Relaxed structures from a DFT study of these cases:
- a 2-atom Al cluster on monolayer WSe2
- a single Al adatom on monolayer WSe2
- a 3-atom Al cluster on monolayer WSe2
- a 4-atom Al cluster on monolayer WSe2
- a 5-atom Al cluster on monolayer WSe2
- a 6-atom Al cluster on monolayer WSe2

They can include metastable forms and reference structures, such as a clean host or a free molecule. Learned potentials proposed many of the starting structures, and made any amorphous part.

A slab (Al5Se32W16, net moment 1 μB), relaxed in PBEsol:
53
Lattice="13.0828 0 0 6.5414 11.33 0 0 0 21.6103" pbc="T T F"
Se 8.168 6.595 1.944
Se 11.454 6.591 1.938
Se 9.809 9.437 1.931
Se 1.628 0.949 1.951
Se 8.188 0.943 1.961
Se 11.44 0.941 1.965
Se 4.912 0.952 1.951
Se 3.27 3.79 1.955
Se 6.54 3.778 1.962
Se 9.812 3.771 1.965
Se 13.084 3.775 1.962
Se 4.901 6.618 1.974
Se 14.723 6.617 1.972
Se 6.528 9.448 1.966
Se 13.098 9.447 1.956
Se 16.354 9.438 1.979
W 6.55 0.008 3.629
W 13.078 0.012 3.637
W 1.647 2.841 3.629
W 4.894 2.845 3.629
W 8.173 2.827 3.637
W 11.45 2.827 3.638
W 6.542 5.667 3.636
W 9.812 5.672 3.624
W 13.08 5.666 3.633
W 16.352 5.666 3.645
W 8.176 8.482 3.609
W 11.451 8.479 3.598
W 14.718 8.5 3.65
W 9.811 11.326 3.607
W 16.353 11.328 3.65
W 17.985 8.5 3.653
Se 9.818 9.424 5.249
Se 1.649 0.937 5.302
Se 4.898 0.937 5.291
Se 8.177 0.948 5.322
Se 11.445 0.95 5.325
Se 3.27 3.776 5.324
Se 6.538 3.777 5.309
Se 9.812 3.784 5.303
Se 13.087 3.777 5.308
Se 4.908 6.605 5.321
Se 8.18 6.608 5.308
Se 11.445 6.612 5.304
Se 14.713 6.606 5.319
Se 6.566 9.447 5.314
Se 13.056 9.446 5.306
Se 16.349 9.443 5.334
Al 9.914 9.642 7.783
Al 2.033 0.737 7.942
Al 4.641 0.684 7.921
Al 7.277 9.812 8.016
Al 12.614 9.757 8.089

A slab (Al5Se32W16, net moment 1 μB), relaxed in rev-vdW-DF2:
53
Lattice="13.2181 0 0 6.609 11.4472 0 0 0 21.8338" pbc="T T F"
Se 1.646 0.958 1.979
Se 4.963 0.961 1.978
Se 8.273 0.954 1.99
Se 11.559 0.952 1.994
Se 3.303 3.829 1.983
Se 6.609 3.818 1.992
Se 9.914 3.811 1.997
Se 13.218 3.814 1.992
Se 4.953 6.684 2.002
Se 8.254 6.665 1.977
Se 11.571 6.66 1.971
Se 14.873 6.683 2
Se 6.599 9.544 1.993
Se 9.911 9.534 1.962
Se 13.229 9.543 1.984
Se 16.523 9.537 2.004
W 11.568 8.568 3.64
W 9.913 11.445 3.643
W 6.618 0.009 3.665
W 13.213 0.011 3.674
W 1.663 2.87 3.666
W 4.946 2.874 3.665
W 8.258 2.857 3.676
W 11.569 2.856 3.677
W 3.304 5.724 3.681
W 6.61 5.725 3.675
W 9.914 5.73 3.666
W 13.216 5.724 3.672
W 8.261 8.571 3.651
W 14.871 8.588 3.684
W 18.171 8.588 3.686
W 16.522 11.446 3.685
Se 1.665 0.946 5.346
Se 4.95 0.948 5.335
Se 9.919 9.526 5.301
Se 13.195 9.544 5.348
Se 8.262 0.957 5.368
Se 11.563 0.957 5.37
Se 3.304 3.816 5.368
Se 6.604 3.815 5.356
Se 9.914 3.821 5.352
Se 13.223 3.815 5.356
Se 4.957 6.675 5.366
Se 8.263 6.677 5.357
Se 11.564 6.679 5.353
Se 14.867 6.675 5.364
Se 6.63 9.544 5.355
Se 16.518 9.54 5.377
Al 10.028 9.774 7.875
Al 4.671 0.735 8.02
Al 2.034 0.781 8.039
Al 7.363 9.921 8.208
Al 12.756 9.903 8.236

A slab (Al5Se32W16, net moment 1 μB), relaxed in PBEsol:
53
Lattice="13.0828 0 0 6.5414 11.33 0 0 0 21.6103" pbc="T T F"
Se 3.275 3.772 1.934
Se 9.812 3.772 1.95
Se 13.079 3.765 1.947
Se 13.088 9.443 1.949
Se 1.632 0.936 1.96
Se 4.906 0.941 1.957
Se 8.178 0.943 1.957
Se 11.448 0.94 1.968
Se 6.543 3.779 1.956
Se 4.91 6.615 1.959
Se 8.172 6.612 1.958
Se 11.439 6.617 1.956
Se 14.724 6.623 1.955
Se 6.539 9.443 1.977
Se 9.81 9.443 1.961
Se 16.352 9.444 1.974
W 3.272 0 3.635
W 9.806 0.007 3.642
W 13.083 0.006 3.646
W 1.651 2.836 3.617
W 4.901 2.836 3.623
W 8.177 2.83 3.627
W 11.44 2.833 3.634
W 3.275 5.645 3.616
W 6.541 5.665 3.634
W 9.801 5.652 3.62
W 13.086 5.661 3.602
W 8.183 8.493 3.641
W 11.46 8.515 3.627
W 14.706 8.51 3.644
W 17.984 8.494 3.645
W 13.085 11.329 3.626
Se 4.909 0.95 5.302
Se 8.168 0.949 5.31
Se 1.64 0.958 5.314
Se 11.446 0.952 5.322
Se 3.268 3.775 5.315
Se 6.537 3.773 5.3
Se 9.815 3.784 5.314
Se 13.094 3.788 5.296
Se 4.896 6.597 5.311
Se 8.178 6.602 5.31
Se 11.464 6.602 5.312
Se 14.711 6.59 5.298
Se 6.544 9.44 5.314
Se 9.82 9.443 5.313
Se 13.074 9.436 5.327
Se 16.35 9.446 5.32
Al 12.723 7.454 7.667
Al 11.316 4.893 7.76
Al 13.653 3.581 7.882
Al 14.988 5.915 7.877
Al 12.894 5.784 9.582

A slab (Al5Se32W16, net moment 1 μB), relaxed in rev-vdW-DF2:
53
Lattice="13.2181 0 0 6.609 11.4472 0 0 0 21.8338" pbc="T T F"
Se 1.65 0.947 1.992
Se 4.955 0.952 1.985
Se 8.264 0.952 1.984
Se 11.567 0.951 1.996
Se 3.308 3.813 1.972
Se 6.609 3.818 1.984
Se 9.916 3.811 1.981
Se 13.216 3.806 1.98
Se 4.956 6.68 1.991
Se 8.255 6.681 1.986
Se 11.558 6.687 1.982
Se 14.878 6.686 1.994
Se 6.609 9.541 2.004
Se 9.912 9.541 1.991
Se 13.222 9.541 1.976
Se 16.523 9.542 2
W 13.214 5.719 3.645
W 3.308 0 3.673
W 6.61 -0.001 3.661
W 9.91 0.005 3.678
W 13.216 0.004 3.683
W 1.665 2.865 3.661
W 4.954 2.863 3.663
W 8.259 2.859 3.662
W 11.563 2.859 3.673
W 3.311 5.704 3.665
W 6.607 5.723 3.671
W 9.903 5.717 3.656
W 8.266 8.581 3.678
W 11.578 8.6 3.666
W 14.86 8.601 3.677
W 18.171 8.583 3.68
Se 4.962 0.957 5.349
Se 6.608 3.813 5.347
Se 13.226 3.826 5.346
Se 11.573 6.675 5.349
Se 14.86 6.664 5.347
Se 1.657 0.962 5.359
Se 8.254 0.958 5.353
Se 11.563 0.959 5.368
Se 3.307 3.808 5.359
Se 9.911 3.82 5.351
Se 4.953 6.67 5.358
Se 8.261 6.67 5.355
Se 6.611 9.537 5.36
Se 9.923 9.538 5.36
Se 13.213 9.541 5.365
Se 16.52 9.544 5.363
Al 12.612 7.521 7.825
Al 13.787 3.6 8.017
Al 15.065 5.976 8.007
Al 11.393 4.774 8.147
Al 13.06 5.969 9.783

A slab (Al6Se32W16), relaxed in r2SCAN+rVV10:
54
Lattice="13.1976 0 0 6.5988 11.4295 0 0 0 21.8" pbc="T T F"
Se 13.186 3.804 1.915
Se 1.664 0.923 1.986
Se 4.964 0.945 2.029
Se 8.243 0.943 2.034
Se 11.537 0.914 1.986
Se 3.329 3.806 1.976
Se 6.593 3.806 2.026
Se 9.848 3.816 1.954
Se 4.978 6.686 2.005
Se 8.24 6.681 2.016
Se 11.519 6.701 1.978
Se 14.879 6.705 1.976
Se 6.605 9.504 2.018
Se 9.9 9.526 2.033
Se 13.204 9.531 2.038
Se 16.499 9.525 2.031
W 11.505 2.867 3.582
W 14.838 2.86 3.593
W 3.317 5.717 3.639
W 13.197 5.719 3.565
W 3.311 0.007 3.689
W 4.941 2.845 3.685
W 8.255 2.859 3.681
W 6.6 5.718 3.684
W 9.893 5.698 3.651
W 4.951 8.573 3.693
W 8.248 8.571 3.697
W 11.551 8.574 3.693
W 14.851 8.575 3.698
W 6.608 11.416 3.656
W 13.198 11.426 3.709
W 16.496 11.426 3.695
Se 13.163 3.829 5.193
Se 1.625 0.993 5.31
Se 11.572 0.995 5.311
Se 3.243 3.827 5.304
Se 6.599 3.81 5.347
Se 9.925 3.808 5.327
Se 11.583 6.623 5.309
Se 14.835 6.616 5.305
Se 4.943 6.657 5.343
Se 8.268 6.653 5.348
Se 4.942 0.957 5.371
Se 8.261 0.961 5.363
Se 6.602 9.536 5.356
Se 9.903 9.528 5.362
Se 13.201 9.511 5.372
Se 16.504 9.526 5.372
Al 12.738 3.901 7.645
Al 2.317 3.933 7.851
Al 14.464 6.319 7.912
Al 1.167 1.562 8.007
Al 11.699 1.239 8.058
Al 11.783 6.472 8.059

A slab (Al6Se32W16), relaxed in r2SCAN+rVV10:
54
Lattice="13.1976 0 0 6.5988 11.4295 0 0 0 21.8" pbc="T T F"
Se 1.647 0.956 1.996
Se 4.949 0.955 1.995
Se 8.253 0.955 1.996
Se 11.549 0.953 2.031
Se 3.295 3.807 2.009
Se 6.604 3.808 2.009
Se 9.898 3.805 1.996
Se 13.199 3.806 1.997
Se 4.95 6.673 2.009
Se 8.248 6.667 1.996
Se 11.548 6.662 1.989
Se 14.85 6.666 1.995
Se 6.594 9.527 1.995
Se 9.894 9.527 1.988
Se 13.201 9.526 1.987
Se 16.501 9.527 1.997
W 11.547 8.572 3.648
W 4.949 2.853 3.667
W 8.257 2.852 3.669
W 11.547 2.876 3.669
W 14.838 2.852 3.67
W 6.602 5.717 3.668
W 9.898 5.714 3.656
W 13.196 5.716 3.656
W 16.493 5.717 3.667
W 8.248 8.572 3.655
W 14.844 8.572 3.655
W 18.146 8.582 3.67
W 6.614 11.419 3.668
W 9.899 11.427 3.655
W 13.196 11.427 3.655
W 16.48 11.42 3.669
Se 1.657 0.941 5.332
Se 4.95 0.946 5.324
Se 8.241 0.942 5.332
Se 3.299 3.809 5.331
Se 6.601 3.809 5.331
Se 9.904 3.819 5.333
Se 13.192 3.822 5.333
Se 4.95 6.669 5.331
Se 8.254 6.671 5.325
Se 11.547 6.675 5.319
Se 14.842 6.671 5.324
Se 6.61 9.525 5.333
Se 9.905 9.52 5.318
Se 13.191 9.521 5.319
Se 16.485 9.524 5.332
Se 11.549 0.952 5.404
Al 10.104 0.094 7.785
Al 13.021 0.13 7.796
Al 11.54 2.643 7.792
Al 10.145 1.745 9.74
Al 12.928 1.772 9.758
Al 18.163 10.783 9.753

A slab (Al6Se32W16, net moment 2 μB), relaxed in r2SCAN+rVV10:
54
Lattice="13.1976 0 0 6.5988 11.4295 0 0 0 21.8" pbc="T T F"
Se 1.655 0.944 2
Se 11.544 0.935 1.991
Se 4.95 0.952 2.014
Se 8.245 0.952 2.007
Se 3.305 3.8 1.992
Se 6.596 3.808 2.012
Se 9.883 3.815 1.992
Se 13.199 3.783 1.969
Se 4.967 6.673 1.993
Se 8.249 6.671 2.013
Se 11.531 6.679 1.995
Se 14.863 6.679 1.977
Se 6.604 9.525 2.017
Se 9.897 9.53 2.012
Se 13.193 9.536 1.993
Se 16.5 9.527 1.999
W 11.53 2.845 3.64
W 3.316 5.713 3.644
W 13.201 5.703 3.604
W 3.301 0.002 3.677
W 13.197 0.01 3.671
W 1.652 2.85 3.657
W 4.947 2.856 3.675
W 8.25 2.857 3.672
W 6.599 5.716 3.675
W 9.894 5.711 3.674
W 8.256 8.572 3.683
W 11.556 8.585 3.671
W 14.837 8.588 3.655
W 18.143 8.568 3.67
W 13.199 11.425 3.675
W 16.495 11.427 3.667
Se 1.648 0.962 5.348
Se 4.951 0.953 5.349
Se 8.251 0.951 5.338
Se 11.543 0.959 5.334
Se 3.283 3.833 5.332
Se 6.601 3.809 5.343
Se 9.905 3.805 5.337
Se 13.178 3.82 5.278
Se 4.946 6.666 5.337
Se 8.253 6.664 5.347
Se 11.578 6.656 5.326
Se 14.835 6.653 5.284
Se 6.596 9.529 5.338
Se 9.907 9.524 5.349
Se 13.202 9.521 5.347
Se 16.489 9.522 5.334
Al 12.771 4.208 7.812
Al 14.359 6.524 7.829
Al 15.556 4.247 8
Al 11.658 6.719 8.001
Al 13.949 2.005 8.4
Al 3.272 1.87 8.744

A slab (Al6Se32W16), relaxed in r2SCAN+rVV10:
54
Lattice="13.1976 0 0 6.5988 11.4295 0 0 0 21.8" pbc="T T F"
Se 11.548 0.948 2.018
Se 1.647 0.953 2.01
Se 4.945 0.955 1.997
Se 8.255 0.955 1.997
Se 3.298 3.811 2.014
Se 6.597 3.811 1.999
Se 9.899 3.803 1.994
Se 13.201 3.797 1.998
Se 11.547 6.647 1.979
Se 4.947 6.665 2.008
Se 8.237 6.667 1.985
Se 14.858 6.671 2.003
Se 6.595 9.528 2.001
Se 9.88 9.537 1.992
Se 13.225 9.538 1.97
Se 16.502 9.526 2.008
W 9.875 5.712 3.65
W 11.565 8.582 3.598
W 3.296 0.007 3.674
W 6.601 0.006 3.656
W 4.956 2.856 3.669
W 8.246 2.861 3.66
W 11.547 2.864 3.671
W 14.843 2.855 3.677
W 3.304 5.716 3.678
W 6.604 5.715 3.666
W 13.209 5.703 3.653
W 4.957 8.571 3.668
W 8.236 8.563 3.663
W 14.846 8.577 3.669
W 6.605 11.423 3.68
W 16.489 11.427 3.676
Se 1.652 0.95 5.348
Se 4.954 0.951 5.342
Se 8.241 0.951 5.338
Se 11.546 0.954 5.34
Se 3.305 3.804 5.339
Se 6.603 3.811 5.336
Se 9.892 3.817 5.331
Se 13.195 3.813 5.34
Se 4.959 6.667 5.34
Se 8.251 6.667 5.337
Se 11.542 6.689 5.276
Se 14.829 6.667 5.34
Se 6.607 9.517 5.346
Se 9.916 9.509 5.32
Se 13.166 9.525 5.306
Se 16.5 9.522 5.345
Al 11.29 7.222 7.778
Al 9.848 9.465 7.946
Al 12.576 9.63 7.881
Al 13.872 7.165 8.071
Al 14.929 10.59 8.157
Al 14.796 8.737 9.803

A slab (Al6Se32W16), relaxed in r2SCAN+rVV10:
54
Lattice="13.1976 0 0 6.5988 11.4295 0 0 0 21.8" pbc="T T F"
Se 1.651 0.953 1.986
Se 4.95 0.952 1.987
Se 8.253 0.954 2.002
Se 11.545 0.954 1.99
Se 3.301 3.812 1.992
Se 6.601 3.812 1.99
Se 9.898 3.81 2.031
Se 13.193 3.812 2.001
Se 4.953 6.663 2.006
Se 8.248 6.662 2.001
Se 11.546 6.664 1.99
Se 14.842 6.666 2.005
Se 6.594 9.523 1.991
Se 9.898 9.525 1.986
Se 13.199 9.523 1.991
Se 16.5 9.53 2.006
W 3.3 0 3.654
W 9.909 0.01 3.67
W 13.197 0.002 3.653
W 11.559 2.84 3.67
W 1.657 2.853 3.654
W 4.952 2.857 3.655
W 8.228 2.856 3.67
W 3.298 5.71 3.666
W 6.603 5.701 3.67
W 9.907 5.733 3.671
W 13.183 5.719 3.668
W 4.954 8.573 3.667
W 8.249 8.581 3.653
W 11.547 8.57 3.653
W 14.844 8.576 3.665
W 13.191 11.426 3.654
Se 1.652 0.949 5.321
Se 11.563 0.949 5.34
Se 4.945 0.952 5.322
Se 8.244 0.955 5.329
Se 3.302 3.804 5.326
Se 6.59 3.8 5.34
Se 13.197 3.805 5.329
Se 4.949 6.664 5.333
Se 8.252 6.672 5.329
Se 11.544 6.68 5.339
Se 14.845 6.668 5.332
Se 6.603 9.53 5.325
Se 9.9 9.528 5.321
Se 13.191 9.524 5.325
Se 16.498 9.526 5.332
Se 9.898 3.809 5.413
Al 11.571 4.026 7.743
Al 8.878 5.146 7.744
Al 9.248 2.248 7.751
Al 10.87 2.523 9.699
Al 8.305 3.617 9.703
Al 10.53 5.286 9.701

A slab (Al6Se32W16), relaxed in PBEsol:
54
Lattice="13.0828 0 0 6.5414 11.33 0 0 0 21.6103" pbc="T T F"
Se 3.287 3.777 1.942
Se 9.789 3.779 1.939
Se 13.07 3.763 1.894
Se 14.736 6.628 1.94
Se 9.803 9.438 1.945
Se 1.637 0.928 1.962
Se 4.926 0.942 1.956
Se 8.174 0.937 1.98
Se 11.443 0.921 1.958
Se 6.544 3.773 1.98
Se 4.924 6.621 1.962
Se 8.175 6.615 1.98
Se 11.426 6.623 1.952
Se 6.542 9.437 1.98
Se 16.354 9.448 1.983
Se 13.088 9.454 1.958
W 4.899 2.815 3.636
W 8.189 2.828 3.645
W 11.434 2.842 3.592
W 14.701 2.849 3.587
W 9.814 5.647 3.64
W 13.087 5.645 3.565
W 3.283 5.667 3.618
W 6.538 5.668 3.648
W 11.442 8.522 3.621
W 14.703 8.502 3.642
W 6.544 11.327 3.65
W 9.84 11.319 3.616
W 9.808 0.005 3.653
W 4.905 8.494 3.654
W 8.19 8.508 3.65
W 13.076 11.324 3.655
Se 4.885 0.938 5.33
Se 8.171 0.945 5.328
Se 1.654 0.967 5.313
Se 11.47 0.976 5.315
Se 3.236 3.787 5.292
Se 6.54 3.77 5.31
Se 9.843 3.776 5.324
Se 13.059 3.786 5.259
Se 4.901 6.603 5.323
Se 8.187 6.607 5.318
Se 11.479 6.607 5.301
Se 14.698 6.573 5.271
Se 6.545 9.442 5.329
Se 13.066 9.424 5.332
Se 16.344 9.438 5.323
Se 9.827 9.452 5.325
Al 12.902 1.91 7.72
Al 14.927 3.834 7.708
Al 12.162 4.409 7.692
Al 2.286 1.089 7.822
Al 11.62 7.011 7.85
Al 14.272 6.361 7.902

A slab (Al6Se32W16, net moment 2 μB), relaxed in rev-vdW-DF2:
54
Lattice="13.2181 0 0 6.609 11.4472 0 0 0 21.8338" pbc="T T F"
Se 13.216 3.797 1.947
Se 1.658 0.948 1.988
Se 11.567 0.935 1.983
Se 4.962 0.953 1.99
Se 8.261 0.95 1.993
Se 3.307 3.807 1.983
Se 6.603 3.815 2.001
Se 9.896 3.819 1.977
Se 4.971 6.683 1.989
Se 8.259 6.683 2.004
Se 11.549 6.688 1.983
Se 14.887 6.688 1.971
Se 6.612 9.543 2.009
Se 9.91 9.546 1.996
Se 13.22 9.546 1.982
Se 16.526 9.538 1.993
W 11.551 2.857 3.641
W 13.223 5.711 3.614
W 0.006 0.01 3.682
W 3.316 0.007 3.676
W 4.953 2.85 3.676
W 8.262 2.857 3.674
W 14.86 2.86 3.657
W 3.317 5.723 3.657
W 6.608 5.724 3.683
W 9.908 5.715 3.677
W 8.267 8.589 3.689
W 11.573 8.603 3.669
W 14.864 8.595 3.667
W 18.17 8.582 3.682
W 13.22 11.442 3.673
W 16.521 11.443 3.672
Se 13.191 3.828 5.305
Se 11.593 6.672 5.336
Se 14.86 6.657 5.32
Se 1.664 0.973 5.376
Se 4.96 0.952 5.373
Se 8.262 0.95 5.358
Se 11.566 0.967 5.358
Se 3.283 3.828 5.357
Se 6.609 3.81 5.361
Se 9.921 3.808 5.358
Se 4.955 6.675 5.364
Se 8.265 6.676 5.367
Se 6.606 9.543 5.367
Se 9.924 9.545 5.369
Se 13.22 9.537 5.367
Se 16.516 9.539 5.362
Al 12.506 4.228 7.854
Al 15.316 3.994 7.988
Al 14.437 6.457 7.977
Al 2.761 1.33 8.11
Al 11.738 6.838 8.058
Al 13.421 1.84 8.262

A slab (Al6Se32W16), relaxed in PBEsol:
54
Lattice="13.0828 0 0 6.5414 11.33 0 0 0 21.6103" pbc="T T F"
Se 1.631 0.945 1.947
Se 4.91 0.949 1.947
Se 9.813 9.437 1.946
Se 8.181 0.943 1.955
Se 11.444 0.945 1.954
Se 3.272 3.776 1.954
Se 6.542 3.78 1.953
Se 9.814 3.778 1.988
Se 13.078 3.778 1.955
Se 4.912 6.605 1.967
Se 8.176 6.605 1.955
Se 11.447 6.605 1.953
Se 14.712 6.607 1.967
Se 6.541 9.442 1.953
Se 13.083 9.442 1.954
Se 16.354 9.448 1.967
W 0 0.001 3.623
W 3.271 0 3.616
W 6.539 0.001 3.623
W 9.813 0.013 3.638
W 1.636 2.83 3.622
W 4.907 2.832 3.625
W 8.158 2.824 3.633
W 11.464 2.82 3.637
W 3.27 5.659 3.633
W 6.552 5.657 3.638
W 9.814 5.686 3.637
W 13.07 5.659 3.636
W 4.912 8.5 3.633
W 8.179 8.499 3.622
W 11.447 8.497 3.622
W 14.713 8.501 3.633
Se 1.642 0.94 5.295
Se 4.899 0.94 5.296
Se 11.451 0.949 5.32
Se 8.174 0.951 5.315
Se 3.269 3.77 5.301
Se 6.547 3.771 5.319
Se 13.081 3.772 5.316
Se 4.907 6.607 5.306
Se 8.182 6.611 5.316
Se 11.443 6.61 5.319
Se 14.715 6.608 5.306
Se 6.547 9.444 5.301
Se 9.813 9.449 5.295
Se 13.077 9.445 5.301
Se 16.355 9.443 5.306
Se 9.81 3.775 5.373
Al 9.75 2.063 7.627
Al 11.33 4.582 7.63
Al 8.354 4.691 7.631
Al 11.157 2.921 9.594
Al 8.396 3.038 9.592
Al 9.88 5.374 9.592

A slab (Al6Se32W16), relaxed in rev-vdW-DF2:
54
Lattice="13.2181 0 0 6.609 11.4472 0 0 0 21.8338" pbc="T T F"
Se 1.651 0.954 1.977
Se 4.957 0.955 1.977
Se 8.266 0.952 1.99
Se 11.561 0.958 1.977
Se 3.307 3.818 1.984
Se 6.614 3.817 1.976
Se 9.915 3.816 2.015
Se 13.217 3.82 1.991
Se 4.961 6.675 1.999
Se 8.259 6.673 1.991
Se 11.565 6.673 1.977
Se 14.866 6.676 1.998
Se 6.606 9.54 1.985
Se 9.914 9.538 1.978
Se 13.219 9.535 1.984
Se 16.524 9.544 1.999
W 3.304 0 3.659
W 9.926 0.011 3.675
W 13.213 0.006 3.66
W 11.578 2.844 3.673
W 1.662 2.855 3.66
W 4.964 2.863 3.66
W 8.24 2.861 3.671
W 3.303 5.718 3.674
W 6.612 5.706 3.675
W 9.924 5.743 3.673
W 13.202 5.73 3.675
W 4.962 8.588 3.675
W 8.262 8.596 3.659
W 11.563 8.578 3.661
W 14.866 8.589 3.674
W 13.208 11.442 3.659
Se 1.654 0.948 5.344
Se 4.951 0.954 5.343
Se 8.253 0.953 5.346
Se 3.312 3.807 5.348
Se 13.225 3.81 5.346
Se 8.264 6.685 5.346
Se 9.916 9.544 5.344
Se 13.208 9.538 5.348
Se 6.614 9.55 5.348
Se 11.574 0.959 5.371
Se 6.609 3.805 5.37
Se 9.913 3.815 5.409
Se 4.959 6.675 5.355
Se 11.559 6.683 5.371
Se 14.867 6.678 5.355
Se 16.524 9.542 5.355
Al 9.322 2.19 7.8
Al 11.612 4.114 7.795
Al 8.806 5.134 7.795
Al 10.96 2.546 9.755
Al 8.294 3.546 9.757
Al 10.491 5.351 9.756
